Relaxed structures from a DFT study of S on C's site in SiC (P63mc)

They can include metastable forms and reference structures, such as a clean host or a free molecule. Learned potentials proposed many of the starting structures, and made any amorphous part.

A periodic cell (C79SSi80), relaxed in HSE06:
160
Lattice="-6.1558 10.6622 0 7.6948 -2.6655 -10.0772 -12.3116 -5.3311 0" pbc="T T T"
Si -3.073 -0.016 -10.072
Si 0.028 -0.035 -10.073
Si 1.572 2.658 -10.073
Si 0.002 5.339 -10.073
Si 1.603 -2.676 -10.036
Si 4.564 -2.665 -10.04
Si -4.819 2.541 -9.998
Si -1.334 2.542 -9.995
Si -3.077 5.974 -9.836
C -6.152 -5.319 -8.191
C -3.078 -5.334 -8.191
C -7.697 -2.666 -8.191
C -4.616 -2.662 -8.194
C -1.543 -2.668 -8.192
C 1.5 -2.635 -8.152
C 4.656 -2.634 -8.155
C -9.236 -0.002 -8.187
C -6.164 -0.009 -8.19
C -3.075 -0.002 -8.191
C 0.002 0.005 -8.185
C 3.077 0.001 -8.188
C -4.637 2.646 -8.166
C -10.769 2.663 -8.189
C -7.701 2.659 -8.189
C -1.519 2.651 -8.163
C 1.544 2.666 -8.184
C -6.153 5.33 -8.192
C -0.002 5.333 -8.185
C -3.077 5.299 -8.111
Si -4.621 -6.223 -7.569
Si -3.077 -3.554 -7.572
Si -6.155 -3.55 -7.57
Si -0.002 -3.545 -7.552
Si -7.703 -0.896 -7.556
Si -4.618 -0.888 -7.566
Si -1.531 -0.895 -7.559
Si 4.625 -0.88 -7.554
Si -9.241 1.775 -7.557
Si -3.076 1.767 -7.553
Si 3.081 1.773 -7.557
Si -7.692 4.44 -7.567
Si 1.538 4.443 -7.554
Si -3.078 7.138 -7.626
Si 1.532 -0.885 -7.542
Si -6.181 1.759 -7.538
Si 0.023 1.764 -7.533
Si -4.619 4.442 -7.548
Si -1.537 4.443 -7.543
Si 0.002 7.12 -7.548
C -7.705 -6.215 -5.662
C -9.236 -3.554 -5.663
C -6.156 -3.551 -5.674
C -3.077 -3.554 -5.676
C -10.771 -0.89 -5.659
C -7.695 -0.89 -5.663
C -4.616 -0.877 -5.677
C -1.538 -0.889 -5.665
C 1.537 -0.881 -5.65
C -12.31 1.775 -5.653
C -9.235 1.775 -5.661
C -6.16 1.773 -5.657
C -3.076 1.78 -5.667
C -10.775 4.44 -5.67
C -7.687 4.434 -5.674
C -4.621 4.441 -5.662
C -1.532 4.441 -5.654
C -6.157 7.103 -5.66
C -3.079 7.12 -5.674
C 0.003 1.775 -5.65
Si -6.171 -5.336 -5.076
Si -4.616 -2.65 -5.077
Si -9.221 5.323 -5.08
Si -3.077 5.346 -5.055
Si -10.77 -2.665 -5.034
Si -7.699 -2.667 -5.047
Si -1.533 -2.668 -5.047
Si -12.31 -0.001 -5.033
Si -9.233 -0.002 -5.036
Si -6.157 -0.002 -5.038
Si -3.075 0.003 -5.041
Si -0.001 -0.003 -5.029
Si 3.072 0.002 -5.036
Si -10.775 2.662 -5.041
Si -7.696 2.661 -5.038
Si -4.617 2.67 -5.042
Si -1.537 2.668 -5.032
Si -6.153 5.33 -5.041
Si -4.61 7.994 -5.046
Si -1.55 7.994 -5.049
C -7.699 -2.67 -3.16
C -4.616 -2.65 -3.186
C -6.152 -0.002 -3.156
C -3.08 0.001 -3.158
C -13.852 2.665 -3.152
C -7.691 2.662 -3.15
C -4.616 2.67 -3.163
C -12.328 5.321 -3.177
C -9.216 5.32 -3.181
C -6.154 5.328 -3.151
C -3.078 5.332 -3.158
C -7.692 7.993 -3.16
C -4.62 7.996 -3.151
C -9.239 -5.333 -3.146
C -10.774 -2.667 -3.147
C -12.309 -0.001 -3.145
C -9.23 -0.001 -3.147
C -0.007 -0.002 -3.143
C -10.771 2.665 -3.145
C -1.541 2.664 -3.148
Si -10.771 6.218 -2.76
Si -10.782 -4.444 -2.517
Si -7.708 -4.442 -2.529
Si -12.314 -1.779 -2.516
Si -9.235 -1.779 -2.518
Si -6.166 -1.777 -2.526
Si -3.066 -1.773 -2.526
Si -13.853 0.885 -2.525
Si -10.769 0.882 -2.516
Si -7.686 0.882 -2.505
Si -4.615 0.898 -2.522
Si -1.546 0.889 -2.503
Si -15.395 3.549 -2.522
Si -12.317 3.542 -2.53
Si -9.226 3.542 -2.527
Si -6.15 3.551 -2.52
Si -3.079 3.556 -2.522
Si -7.682 6.222 -2.53
Si -4.613 6.22 -2.524
Si -6.156 8.884 -2.518
C -6.216 -1.768 -0.661
C -4.615 0.934 -0.651
C -9.172 8.903 -0.66
C -10.79 -4.444 -0.624
C -12.311 -1.775 -0.624
C -9.239 -1.783 -0.625
C -13.852 0.875 -0.629
C -10.766 0.885 -0.624
C -7.677 0.879 -0.617
C -1.551 0.898 -0.615
C -15.396 3.546 -0.625
C -12.328 3.517 -0.627
C -9.215 3.522 -0.627
C -6.153 3.556 -0.624
C -3.075 3.56 -0.627
C -13.886 6.209 -0.627
C -7.663 6.216 -0.627
C -4.606 6.22 -0.627
S -10.772 6.286 -0.596
C -6.155 8.882 -0.623
Si -10.778 -2.665 -0.003
Si -7.699 -2.661 0
Si -12.307 -0.004 -0.005
Si -9.216 -0.003 -0.002
Si -0.024 0.002 -0.001
Si -13.876 2.632 -0.001
Si -4.611 2.672 -0.005
Si -1.54 2.664 -0.003
Si -15.43 5.32 0.001
Si -3.074 5.324 -0.002
Si -4.623 7.994 0.001

A periodic cell (C79SSi80, charge +1, net moment 1 μB), relaxed in HSE06:
160
Lattice="-6.1558 10.6622 0 7.6948 -2.6655 -10.0772 -12.3116 -5.3311 0" pbc="T T T"
Si -0.011 -5.323 -10.073
Si 1.555 -2.648 -10.06
Si 4.61 -2.64 -10.062
Si -6.182 -0.031 -10.076
Si -3.076 -0.012 -10.069
Si 0.025 -0.025 -10.072
Si -7.737 2.658 -10.075
Si 1.577 2.66 -10.072
Si 0.01 5.341 -10.069
Si 3.074 5.33 -10.074
Si -4.837 2.538 -9.987
Si -1.318 2.541 -9.985
Si -3.076 5.804 -9.902
C -6.154 -5.324 -8.191
C -3.077 -5.331 -8.191
C -7.695 -2.665 -8.19
C -4.616 -2.661 -8.192
C -1.539 -2.664 -8.191
C 1.525 -2.652 -8.173
C 4.632 -2.652 -8.175
C -9.236 0 -8.186
C -6.163 -0.004 -8.189
C -3.076 0.001 -8.19
C 0.003 0.002 -8.185
C 3.078 0.001 -8.188
C -10.773 2.665 -8.19
C -7.701 2.663 -8.188
C -4.635 2.653 -8.162
C -1.521 2.657 -8.16
C 1.545 2.666 -8.184
C -6.154 5.333 -8.19
C 0 5.334 -8.185
C -3.077 5.327 -8.125
Si -4.619 -6.22 -7.568
Si -6.156 -3.55 -7.568
Si -3.076 -3.552 -7.569
Si -0.001 -3.546 -7.553
Si -7.701 -0.894 -7.555
Si -4.619 -0.887 -7.565
Si -1.534 -0.892 -7.556
Si 4.62 -0.883 -7.56
Si -9.242 1.776 -7.555
Si 3.083 1.775 -7.555
Si -7.695 4.442 -7.565
Si 1.541 4.444 -7.552
Si -3.077 7.137 -7.561
Si 0.002 7.118 -7.551
Si 1.538 -0.887 -7.548
Si -6.183 1.761 -7.533
Si -3.076 1.766 -7.549
Si 0.026 1.764 -7.528
Si -4.624 4.447 -7.544
Si -1.53 4.448 -7.54
C -7.704 -6.219 -5.668
C -9.234 -3.553 -5.662
C -3.076 -3.551 -5.674
C -6.156 -3.55 -5.672
C -10.772 -0.888 -5.659
C -7.696 -0.888 -5.662
C -4.616 -0.874 -5.675
C -1.538 -0.887 -5.663
C 1.537 -0.885 -5.656
C -12.312 1.778 -5.657
C -9.235 1.778 -5.66
C -6.16 1.776 -5.653
C -3.076 1.782 -5.664
C -10.773 4.442 -5.671
C -7.686 4.438 -5.673
C -4.618 4.443 -5.66
C -1.534 4.444 -5.655
C -6.155 7.107 -5.661
C -3.079 7.119 -5.656
C 0.005 1.776 -5.648
Si -6.17 -5.336 -5.08
Si -4.616 -2.646 -5.081
Si -9.22 5.325 -5.082
Si -10.769 -2.663 -5.033
Si -7.698 -2.665 -5.045
Si -1.535 -2.664 -5.046
Si -12.308 0.002 -5.034
Si -9.234 0 -5.037
Si -6.159 0 -5.038
Si -3.075 0.005 -5.042
Si 0 -0.002 -5.031
Si 3.073 0.002 -5.039
Si -10.774 2.665 -5.042
Si -7.697 2.665 -5.038
Si -4.617 2.669 -5.038
Si -1.536 2.669 -5.033
Si -6.153 5.333 -5.04
Si -3.077 5.339 -5.042
Si -4.616 7.999 -5.037
Si -1.543 7.997 -5.04
C -7.697 -2.666 -3.153
C -4.616 -2.643 -3.184
C -6.154 0.002 -3.153
C -3.078 0.005 -3.155
C -7.692 2.667 -3.15
C -4.616 2.669 -3.155
C -12.328 5.324 -3.178
C -9.216 5.324 -3.18
C -6.154 5.33 -3.151
C -3.078 5.333 -3.153
C -7.693 7.997 -3.154
C -9.238 -5.332 -3.149
C -10.772 -2.664 -3.146
C -12.31 0.002 -3.147
C -9.232 0.002 -3.148
C -0.004 0 -3.145
C -13.852 2.667 -3.149
C -10.772 2.669 -3.145
C -1.539 2.668 -3.148
C -4.62 7.998 -3.147
Si -10.772 6.223 -2.784
Si -10.779 -4.441 -2.519
Si -7.709 -4.44 -2.531
Si -12.312 -1.775 -2.518
Si -9.237 -1.775 -2.518
Si -6.166 -1.769 -2.531
Si -3.066 -1.767 -2.531
Si -13.851 0.886 -2.522
Si -10.771 0.886 -2.518
Si -7.692 0.888 -2.516
Si -4.615 0.896 -2.521
Si -1.54 0.894 -2.513
Si -12.317 3.545 -2.53
Si -9.228 3.546 -2.529
Si -15.394 3.553 -2.521
Si -6.151 3.554 -2.52
Si -3.077 3.557 -2.52
Si -7.681 6.224 -2.531
Si -4.612 6.221 -2.521
Si -6.154 8.888 -2.517
C -10.788 -4.44 -0.625
C -12.31 -1.771 -0.625
C -9.237 -1.777 -0.624
C -6.2 -1.753 -0.646
C -13.852 0.877 -0.627
C -10.769 0.891 -0.624
C -7.691 0.889 -0.624
C -4.616 0.908 -0.635
C -1.539 0.904 -0.622
C -12.328 3.525 -0.626
C -9.219 3.53 -0.627
C -15.395 3.551 -0.624
C -6.151 3.556 -0.624
C -3.076 3.557 -0.626
C -13.885 6.217 -0.627
C -7.661 6.221 -0.626
C -4.604 6.222 -0.626
S -10.773 6.273 -0.604
C -9.186 8.915 -0.645
C -6.155 8.886 -0.622
Si -13.848 -2.658 -0.002
Si -10.777 -2.662 -0.002
Si -12.309 -0.001 -0.003
Si -9.228 0 -0.001
Si -0.013 0.004 0
Si -4.61 2.67 -0.002
Si -3.074 5.325 -0.001

A periodic cell (C79SSi80, charge +2), relaxed in HSE06:
160
Lattice="-6.1558 10.6622 0 7.6948 -2.6655 -10.0772 -12.3116 -5.3311 0" pbc="T T T"
Si -6.151 -5.333 -10.073
Si -0.004 -5.333 -10.075
Si -1.54 -2.667 -10.075
Si 1.539 -2.666 -10.072
Si -3.08 -0.002 -10.075
Si 0.001 0 -10.072
Si 3.079 -0.001 -10.073
Si -1.533 2.671 -10.074
Si 1.541 2.668 -10.076
Si -3.07 5.333 -10.074
C -6.155 -5.332 -8.187
C -3.081 -5.332 -8.192
C -7.693 -2.668 -8.189
C -4.618 -2.668 -8.191
C -1.539 -2.666 -8.188
C 1.538 -2.666 -8.188
C 4.617 -2.664 -8.191
C -9.232 0 -8.185
C -6.156 -0.022 -8.222
C -3.079 0 -8.181
C 0 0 -8.187
C 3.077 -0.002 -8.189
C -10.775 2.668 -8.192
C -7.714 2.676 -8.222
C -4.597 2.677 -8.22
C -1.535 2.67 -8.187
C 1.541 2.666 -8.189
C -6.156 5.329 -8.181
C -3.072 5.332 -8.187
C 0.003 5.332 -8.189
Si -6.156 1.777 -7.861
Si -4.621 -6.219 -7.561
Si -6.156 -3.559 -7.561
Si -3.077 -3.554 -7.564
Si 0.001 -3.55 -7.557
Si -7.703 -0.9 -7.572
Si -4.61 -0.9 -7.571
Si -1.534 -0.89 -7.557
Si 1.539 -0.889 -7.558
Si 4.616 -0.889 -7.559
Si -9.249 1.775 -7.573
Si -3.062 1.777 -7.57
Si 0.006 1.777 -7.56
Si 3.076 1.772 -7.562
Si -1.532 4.446 -7.558
Si 1.536 4.441 -7.559
Si -7.701 4.454 -7.572
Si -4.609 4.456 -7.571
Si -3.076 7.114 -7.561
Si -0.004 7.109 -7.563
C -7.697 -6.218 -5.665
C -9.24 -3.566 -5.667
C -6.155 -3.557 -5.663
C -3.072 -3.551 -5.668
C -10.77 -0.889 -5.665
C -7.712 -0.917 -5.665
C -4.601 -0.913 -5.665
C -1.538 -0.888 -5.664
C 1.535 -0.892 -5.665
C -12.325 1.776 -5.667
C -9.267 1.776 -5.666
S -6.155 1.778 -5.665
C -3.042 1.777 -5.665
C 0.015 1.774 -5.666
C -10.776 4.444 -5.663
C -1.532 4.446 -5.662
C -7.708 4.468 -5.665
C -4.599 4.472 -5.665
C -6.157 7.107 -5.664
C -3.077 7.122 -5.667
Si -6.163 -5.334 -5.04
Si -10.766 -2.667 -5.039
Si -7.711 -2.708 -5.037
Si -4.606 -2.699 -5.035
Si -1.535 -2.663 -5.036
Si -12.306 0.003 -5.038
Si -9.247 -0.008 -5.027
Si -3.063 -0.007 -5.026
Si 0.004 -0.002 -5.039
Si 3.072 -0.009 -5.042
Si -10.817 2.672 -5.036
Si -1.492 2.673 -5.034
Si -6.155 5.347 -5.027
Si -9.258 5.357 -5.035
Si -3.049 5.367 -5.036
Si -4.619 8 -5.039
Si -1.544 8.005 -5.041
Si -6.157 -0.279 -4.937
Si -7.937 2.803 -4.937
Si -4.372 2.807 -4.937
C -9.237 -5.333 -3.154
C -10.77 -2.664 -3.153
C -12.308 0 -3.152
C -0.002 -0.001 -3.153
C -13.852 2.666 -3.153
C -12.311 5.332 -3.151
C -7.695 7.997 -3.15
C -4.619 7.996 -3.153
C -7.695 -2.67 -3.149
C -4.616 -2.666 -3.149
C -9.235 -0.002 -3.147
C -6.156 -0.017 -3.118
C -3.075 -0.001 -3.148
C -10.776 2.667 -3.149
C -7.709 2.674 -3.118
C -4.601 2.674 -3.119
C -1.532 2.668 -3.148
C -9.234 5.333 -3.149
C -6.155 5.334 -3.148
C -3.074 5.334 -3.15
Si -10.777 -4.441 -2.53
Si -7.699 -4.448 -2.526
Si -12.303 -1.775 -2.517
Si -9.236 -1.783 -2.515
Si -6.157 -1.809 -2.485
Si -3.073 -1.78 -2.514
Si -13.845 0.889 -2.526
Si -10.777 0.889 -2.514
Si -7.711 0.879 -2.504
Si -4.6 0.879 -2.505
Si -1.531 0.889 -2.515
Si -15.394 3.552 -2.53
Si -12.317 3.555 -2.525
Si -9.262 3.569 -2.485
Si -6.155 3.573 -2.505
Si -3.048 3.57 -2.486
Si -10.772 6.22 -2.521
Si -7.695 6.225 -2.514
Si -4.613 6.226 -2.516
Si -6.155 8.886 -2.519
C -10.784 -4.437 -0.637
C -12.31 -1.777 -0.625
C -9.233 -1.777 -0.622
C -6.155 -1.783 -0.608
C -13.849 0.877 -0.635
C -10.772 0.889 -0.622
C -7.694 0.889 -0.622
C -4.618 0.888 -0.623
C -1.54 0.89 -0.625
C -15.392 3.552 -0.634
C -12.311 3.553 -0.631
C -9.238 3.557 -0.608
C -6.156 3.554 -0.622
C -3.073 3.555 -0.61
C -13.851 6.22 -0.631
C -10.761 6.226 -0.632
C -7.692 6.22 -0.623
C -4.615 6.219 -0.623
C -9.232 8.887 -0.624
C -6.155 8.886 -0.625
Si -10.775 -2.664 -0.006
Si -12.31 -0.004 -0.005
Si -3.075 0 0.001
Si -0.005 0 -0.006
Si -13.852 2.647 -0.048
Si -15.409 5.339 -0.049
Si -12.295 5.341 -0.046
Si -3.078 5.331 0.001
Si -7.692 7.998 -0.001
Si -4.62 7.996 -0.006

A periodic cell (C79SSi80, charge +2), relaxed in HSE06:
160
Lattice="-6.1558 10.6622 0 7.6948 -2.6655 -10.0772 -12.3116 -5.3311 0" pbc="T T T"
Si -0.014 -5.322 -10.067
Si 1.528 -2.629 -10.072
Si 4.633 -2.622 -10.074
Si -6.187 -0.035 -10.075
Si -3.078 -0.013 -10.067
Si 0.025 -0.024 -10.072
Si 3.085 0.006 -10.076
Si -7.742 2.659 -10.075
Si 1.584 2.661 -10.071
Si 0.013 5.341 -10.064
Si 3.074 5.33 -10.074
Si -4.862 2.526 -9.976
Si -1.296 2.53 -9.975
Si -3.076 5.612 -9.976
C -6.156 -5.328 -8.191
C -3.078 -5.33 -8.192
C -7.695 -2.665 -8.19
C -4.616 -2.662 -8.192
C -1.537 -2.663 -8.191
C 1.538 -2.66 -8.185
C 4.617 -2.66 -8.188
C -9.236 0 -8.186
C -6.163 -0.002 -8.188
C -3.077 0.001 -8.189
C 0.002 0 -8.185
C 3.077 0.003 -8.188
C -10.776 2.666 -8.19
C -7.702 2.663 -8.188
C -4.633 2.658 -8.158
C -1.524 2.66 -8.157
C 1.544 2.666 -8.184
C -6.157 5.335 -8.189
C -3.077 5.35 -8.158
C 0.002 5.334 -8.185
Si -4.618 -6.219 -7.568
Si -6.157 -3.551 -7.567
Si -3.077 -3.551 -7.568
Si -0.003 -3.547 -7.553
Si -7.701 -0.893 -7.554
Si -4.621 -0.887 -7.564
Si -1.536 -0.891 -7.553
Si 4.615 -0.881 -7.563
Si -9.243 1.776 -7.554
Si 3.085 1.777 -7.552
Si -7.698 4.441 -7.564
Si 1.544 4.443 -7.55
Si 0.001 7.116 -7.552
Si 1.542 -0.884 -7.549
Si -6.186 1.761 -7.526
Si -3.078 1.761 -7.545
Si 0.029 1.764 -7.521
Si -4.633 4.453 -7.545
Si -1.522 4.454 -7.542
Si -3.078 7.142 -7.523
C -7.706 -6.223 -5.672
C -9.233 -3.553 -5.659
C -6.157 -3.551 -5.671
C -3.076 -3.551 -5.673
C -10.773 -0.888 -5.66
C -7.696 -0.888 -5.66
C -4.617 -0.873 -5.674
C -1.54 -0.886 -5.661
C 1.536 -0.887 -5.659
C -12.314 1.779 -5.66
C -9.236 1.778 -5.66
C -3.077 1.782 -5.662
C -10.773 4.442 -5.672
C -7.684 4.437 -5.674
C -4.615 4.443 -5.663
C -1.539 4.445 -5.661
C -6.156 7.11 -5.661
C -6.16 1.776 -5.65
C 0.005 1.776 -5.646
C -3.08 7.114 -5.648
Si -6.173 -5.338 -5.087
Si -4.617 -2.645 -5.088
Si -9.218 5.324 -5.088
Si -10.768 -2.662 -5.031
Si -7.697 -2.664 -5.042
Si -1.538 -2.663 -5.043
Si -12.309 0.003 -5.036
Si -9.236 0.001 -5.038
Si -6.16 0 -5.039
Si -3.076 0.005 -5.042
Si 0 -0.002 -5.031
Si 3.073 0.002 -5.041
Si -13.851 2.667 -5.037
Si -10.774 2.665 -5.043
Si -7.699 2.665 -5.039
Si -4.617 2.667 -5.036
Si -1.537 2.669 -5.033
Si -6.153 5.333 -5.042
Si -3.077 5.333 -5.034
Si -4.621 8.001 -5.032
C -9.238 -5.332 -3.151
C -4.617 -2.642 -3.184
C -6.154 0.003 -3.15
C -3.079 0.006 -3.153
C -7.693 2.668 -3.15
C -4.616 2.668 -3.15
C -12.331 5.322 -3.183
C -9.215 5.322 -3.184
C -6.153 5.33 -3.152
C -3.078 5.331 -3.151
C -10.772 -2.664 -3.146
C -7.694 -2.665 -3.144
C -12.312 0.002 -3.149
C -9.234 0.002 -3.148
C -0.002 0 -3.146
C -13.854 2.667 -3.149
C -10.773 2.669 -3.145
C -1.539 2.669 -3.15
C -7.696 7.998 -3.146
C -4.621 7.998 -3.146
Si -10.773 6.222 -2.824
Si -10.778 -4.44 -2.521
Si -7.711 -4.44 -2.533
Si -12.311 -1.774 -2.519
Si -9.238 -1.774 -2.518
Si -6.164 -1.765 -2.533
Si -3.07 -1.763 -2.534
Si -13.852 0.885 -2.522
Si -10.774 0.886 -2.52
Si -7.697 0.889 -2.525
Si -4.616 0.895 -2.521
Si -1.537 0.895 -2.522
Si -12.319 3.543 -2.532
Si -9.229 3.544 -2.533
Si -15.395 3.553 -2.521
Si -6.152 3.555 -2.521
Si -3.077 3.556 -2.519
Si -7.68 6.223 -2.533
Si -4.613 6.221 -2.521
Si -6.154 8.889 -2.516
C -10.788 -4.439 -0.627
C -12.309 -1.772 -0.626
C -9.234 -1.776 -0.624
C -6.171 -1.75 -0.627
C -13.852 0.876 -0.628
C -10.772 0.891 -0.625
C -7.699 0.888 -0.629
C -4.617 0.894 -0.624
C -1.533 0.903 -0.627
C -12.329 3.526 -0.626
C -9.219 3.53 -0.627
C -15.397 3.553 -0.625
C -6.152 3.555 -0.624
C -3.077 3.554 -0.625
C -13.886 6.221 -0.627
S -10.774 6.221 -0.627
C -7.661 6.222 -0.626
C -4.603 6.222 -0.626
C -9.216 8.916 -0.627
C -6.159 8.886 -0.623
Si -13.846 -2.655 -0.002
Si -10.778 -2.662 -0.002
Si -12.311 -0.001 -0.002
Si -9.237 0 0.001
Si -0.007 0.003 0.001
Si -3.074 5.325 0

A periodic cell (C79SSi80, charge +1, net moment 1 μB), relaxed in HSE06:
160
Lattice="-6.1558 10.6622 0 7.6948 -2.6655 -10.0772 -12.3116 -5.3311 0" pbc="T T T"
Si -0.011 -5.323 -10.073
Si 1.554 -2.648 -10.061
Si 4.609 -2.639 -10.063
Si -3.076 -0.012 -10.07
Si 0.024 -0.025 -10.073
Si -7.737 2.658 -10.076
Si 1.577 2.66 -10.073
Si 0.01 5.341 -10.069
Si 3.074 5.331 -10.075
Si -4.838 2.539 -9.988
Si -1.319 2.541 -9.986
Si -3.077 5.805 -9.902
C -6.154 -5.324 -8.191
C -3.078 -5.331 -8.192
C -7.696 -2.665 -8.191
C -4.616 -2.661 -8.193
C -1.54 -2.664 -8.192
C 1.524 -2.652 -8.174
C 4.632 -2.651 -8.176
C -9.236 0 -8.187
C -6.163 -0.004 -8.189
C -3.076 0.001 -8.19
C 0.003 0.002 -8.186
C 3.077 0.001 -8.189
C -10.773 2.666 -8.19
C -7.702 2.663 -8.188
C -4.635 2.654 -8.162
C -1.521 2.657 -8.16
C 1.544 2.666 -8.185
C -6.155 5.333 -8.191
C -0.001 5.334 -8.185
C -3.077 5.328 -8.126
Si -4.619 -6.22 -7.568
Si -3.077 -3.552 -7.57
Si -6.156 -3.55 -7.569
Si -0.002 -3.546 -7.554
Si -7.702 -0.893 -7.556
Si -4.62 -0.886 -7.565
Si -1.534 -0.892 -7.557
Si 4.62 -0.882 -7.56
Si -9.242 1.776 -7.556
Si 3.083 1.775 -7.555
Si -7.696 4.442 -7.565
Si 1.541 4.444 -7.552
Si -3.078 7.137 -7.561
Si 0.001 7.118 -7.551
Si 1.538 -0.886 -7.548
Si -6.184 1.762 -7.533
Si -3.077 1.767 -7.549
Si 0.026 1.765 -7.529
Si -4.625 4.447 -7.545
Si -1.53 4.448 -7.541
C -7.705 -6.219 -5.668
C -9.234 -3.553 -5.662
C -3.076 -3.551 -5.674
C -6.157 -3.549 -5.673
C -10.772 -0.888 -5.66
C -7.696 -0.888 -5.662
C -4.617 -0.874 -5.676
C -1.539 -0.886 -5.664
C 1.537 -0.884 -5.656
C -12.312 1.778 -5.657
C -9.236 1.778 -5.661
C -6.16 1.776 -5.654
C -3.077 1.783 -5.665
C -10.774 4.443 -5.671
C -7.686 4.438 -5.674
C -4.619 4.443 -5.66
C -1.535 4.444 -5.656
C -6.156 7.107 -5.662
C -3.079 7.119 -5.657
C 0.004 1.776 -5.649
Si -6.171 -5.335 -5.081
Si -4.616 -2.646 -5.082
Si -9.22 5.325 -5.083
Si -10.769 -2.663 -5.033
Si -7.699 -2.664 -5.046
Si -1.535 -2.664 -5.046
Si -12.309 0.002 -5.034
Si -9.235 0.001 -5.038
Si -6.159 0.001 -5.039
Si -3.075 0.006 -5.042
Si 0 -0.001 -5.032
Si 3.073 0.002 -5.04
Si -10.775 2.665 -5.042
Si -7.698 2.665 -5.039
Si -4.617 2.669 -5.039
Si -1.537 2.67 -5.033
Si -6.153 5.333 -5.041
Si -3.077 5.339 -5.043
Si -4.616 7.999 -5.038
Si -1.543 7.998 -5.041
C -7.698 -2.666 -3.154
C -4.616 -2.643 -3.185
C -6.154 0.003 -3.154
C -3.079 0.005 -3.156
C -7.693 2.668 -3.151
C -4.616 2.67 -3.156
C -12.329 5.324 -3.179
C -9.216 5.324 -3.181
C -6.154 5.331 -3.151
C -3.078 5.333 -3.153
C -7.693 7.997 -3.155
C -9.238 -5.332 -3.15
C -10.773 -2.664 -3.147
C -12.31 0.003 -3.147
C -9.232 0.002 -3.148
C -0.004 0 -3.146
C -13.853 2.668 -3.15
C -10.772 2.669 -3.146
C -1.539 2.668 -3.149
C -4.62 7.998 -3.148
Si -10.773 6.223 -2.785
Si -10.779 -4.441 -2.52
Si -7.71 -4.439 -2.532
Si -12.312 -1.775 -2.518
Si -9.237 -1.775 -2.519
Si -6.167 -1.769 -2.531
Si -3.067 -1.766 -2.532
Si -13.852 0.887 -2.523
Si -10.772 0.886 -2.518
Si -7.693 0.889 -2.517
Si -4.616 0.896 -2.522
Si -1.54 0.894 -2.514
Si -12.317 3.545 -2.53
Si -9.229 3.546 -2.53
Si -15.395 3.553 -2.521
Si -6.151 3.554 -2.521
Si -3.077 3.557 -2.521
Si -7.681 6.224 -2.532
Si -4.613 6.222 -2.522
Si -6.155 8.888 -2.517
C -10.788 -4.44 -0.626
C -12.31 -1.771 -0.625
C -9.237 -1.777 -0.625
C -6.201 -1.752 -0.646
C -13.852 0.878 -0.628
C -10.77 0.891 -0.625
C -7.692 0.889 -0.624
C -4.616 0.908 -0.636
C -1.539 0.904 -0.623
C -12.328 3.525 -0.627
C -9.219 3.531 -0.628
C -15.396 3.551 -0.625
C -6.152 3.556 -0.625
C -3.077 3.557 -0.626
C -13.886 6.218 -0.627
C -7.662 6.221 -0.627
C -4.605 6.222 -0.626
S -10.773 6.273 -0.604
C -9.187 8.916 -0.646
C -6.155 8.886 -0.623
Si -13.848 -2.658 -0.003
Si -10.778 -2.662 -0.003
Si -12.309 0 -0.003
Si -9.229 0.001 -0.001
Si -0.013 0.004 -0.001
Si -13.878 2.634 0.001
Si -4.611 2.67 -0.002
Si -3.075 5.325 -0.001
